Relaxed surfaces of ThAgSn2 (P4/mmm)

Miller indices refer to the conventional cell with roughly a = 4.7 Å, c = 4.5 Å. A slab's termination, or an adsorbate's site, needn't be the most stable one. Unless it was free, the lattice is the bulk crystal's, which may come from another functional.

A (111) slab (6 Ag, 12 Sn and 6 Th atoms), relaxed in r2SCAN with the first 8 atoms held:
24
Lattice="6.5373 0 0 3.1058 5.7525 0 0 0 29.0598" pbc="T T F"
Th 0.326 0.194 13.186
Sn 3.594 0.194 13.186
Sn 1.879 3.071 13.186
Ag 5.147 3.071 13.186
Ag 2.042 1.218 15.874
Sn 5.31 1.218 15.874
Sn 3.594 4.094 15.874
Th 6.863 4.094 15.874
Sn 5.159 1.031 7.719
Sn 3.358 4.05 7.719
Ag 1.682 1.004 7.882
Th 6.626 3.953 8.003
Ag 8.496 5.068 10.314
Th 3.399 2.028 10.49
Sn 6.674 2.071 10.535
Sn 4.993 4.889 10.535
Sn 7.052 2.217 18.525
Sn 5.301 5.152 18.525
Th 3.79 2.261 18.57
Ag 8.336 4.973 18.746
Th 0.563 0.336 21.057
Ag 5.507 3.285 21.178
Sn 3.831 0.239 21.341
Sn 2.03 3.257 21.341

A (100) slab (3 Ag, 6 Sn and 3 Th atoms), relaxed in r2SCAN with the first 4 atoms held:
12
Lattice="4.5059 0 0 0 4.7364 0 0 0 27.461" pbc="T T F"
Th 0 0 12.546
Sn 2.253 2.368 12.546
Sn 2.253 0 14.915
Ag 0 2.368 14.915
Sn 2.253 2.368 7.71
Th 0 0 7.975
Sn 2.253 0 10.192
Ag 0 2.368 10.157
Th 0 0 17.224
Sn 2.253 2.368 17.484
Ag 0 2.368 19.498
Sn 2.253 0 19.732

A (110) slab (10 Ag, 20 Sn and 10 Th atoms), relaxed in r2SCAN with the first 20 atoms held:
40
Lattice="6.6983 0 0 0 9.0119 0 0 0 32.3657" pbc="T T F"
Ag 0 0 12.834
Th 3.349 0 12.834
Ag 0 4.506 12.834
Th 3.349 4.506 12.834
Sn 1.675 2.253 14.508
Sn 5.024 2.253 14.508
Sn 1.675 6.759 14.508
Sn 5.024 6.759 14.508
Th 0 0 16.183
Ag 3.349 0 16.183
Th 0 4.506 16.183
Ag 3.349 4.506 16.183
Sn 1.675 2.253 17.857
Sn 5.024 2.253 17.857
Sn 1.675 6.759 17.857
Sn 5.024 6.759 17.857
Ag 0 0 19.532
Th 3.349 0 19.532
Ag 0 4.506 19.532
Th 3.349 4.506 19.532
Sn 1.991 2.253 8.424
Sn 4.707 6.759 8.424
Ag 3.349 0 9.312
Ag 3.349 4.506 9.312
Th 0 0 9.552
Th 0 4.506 9.552
Sn 4.647 2.253 10.742
Sn 2.052 6.759 10.742
Sn 1.303 2.253 11.418
Sn 5.395 6.759 11.418
Sn 1.303 2.253 20.947
Sn 5.395 6.759 20.947
Sn 4.647 2.253 21.623
Sn 2.052 6.759 21.623
Th 0 0 22.814
Th 0 4.506 22.814
Ag 3.349 0 23.054
Ag 3.349 4.506 23.054
Sn 1.991 2.253 23.941
Sn 4.707 6.759 23.941

A (211) slab (14 Ag, 28 Sn and 14 Th atoms), relaxed in r2SCAN with the first 20 atoms held:
56
Lattice="6.5373 0 0 0.6516 16.1325 0 0 0 29.0386" pbc="T T F"
Th 0.326 2.504 12.602
Sn 3.594 2.504 12.602
Th 0.652 10.57 12.602
Sn 3.92 10.57 12.602
Sn 2.204 7.858 13.561
Ag 5.473 7.858 13.561
Sn 2.53 15.925 13.561
Ag 5.799 15.925 13.561
Sn 0.489 5.146 14.519
Th 3.757 5.146 14.519
Sn 0.814 13.213 14.519
Th 4.083 13.213 14.519
Ag 2.042 2.435 15.478
Sn 5.31 2.435 15.478
Ag 2.367 10.501 15.478
Sn 5.636 10.501 15.478
Th 0.652 7.789 16.436
Sn 3.92 7.789 16.436
Th 0.977 15.855 16.436
Sn 4.246 15.855 16.436
Sn 5.452 0.209 8.131
Ag 2.415 15.982 8.065
Sn 4.005 13.356 8.559
Th 0.694 13.365 8.906
Sn 3.645 5.015 9.006
Th 0.383 5.282 9.047
Sn 1.803 2.461 9.48
Ag 5.128 2.604 9.601
Sn 2.447 10.756 9.605
Ag 5.38 10.68 9.807
Sn 0.419 8.234 10.3
Th 3.66 7.913 10.705
Th 4.058 16.009 10.731
Sn 0.79 15.859 10.896
Ag 2.456 13.173 11.537
Ag 2.174 5.125 11.645
Sn 5.537 13.213 11.568
Sn 5.396 5.338 11.722
Sn 2.119 4.955 17.317
Ag 5.34 5.168 17.394
Sn 2.63 13.213 17.471
Ag 5.71 13.252 17.501
Sn 0.839 10.567 18.142
Th 3.854 2.38 18.334
Th 4.109 10.416 18.308
Sn 0.558 2.059 18.738
Ag 2.787 15.745 19.232
Ag 2.387 7.689 19.438
Sn 5.72 15.669 19.434
Sn 5.712 7.832 19.558
Th 0.595 5.011 19.992
Sn 3.87 5.278 20.032
Th 0.935 13.061 20.132
Sn 4.162 13.069 20.48
Sn 2.062 10.084 20.908
Ag 5.752 10.444 20.973
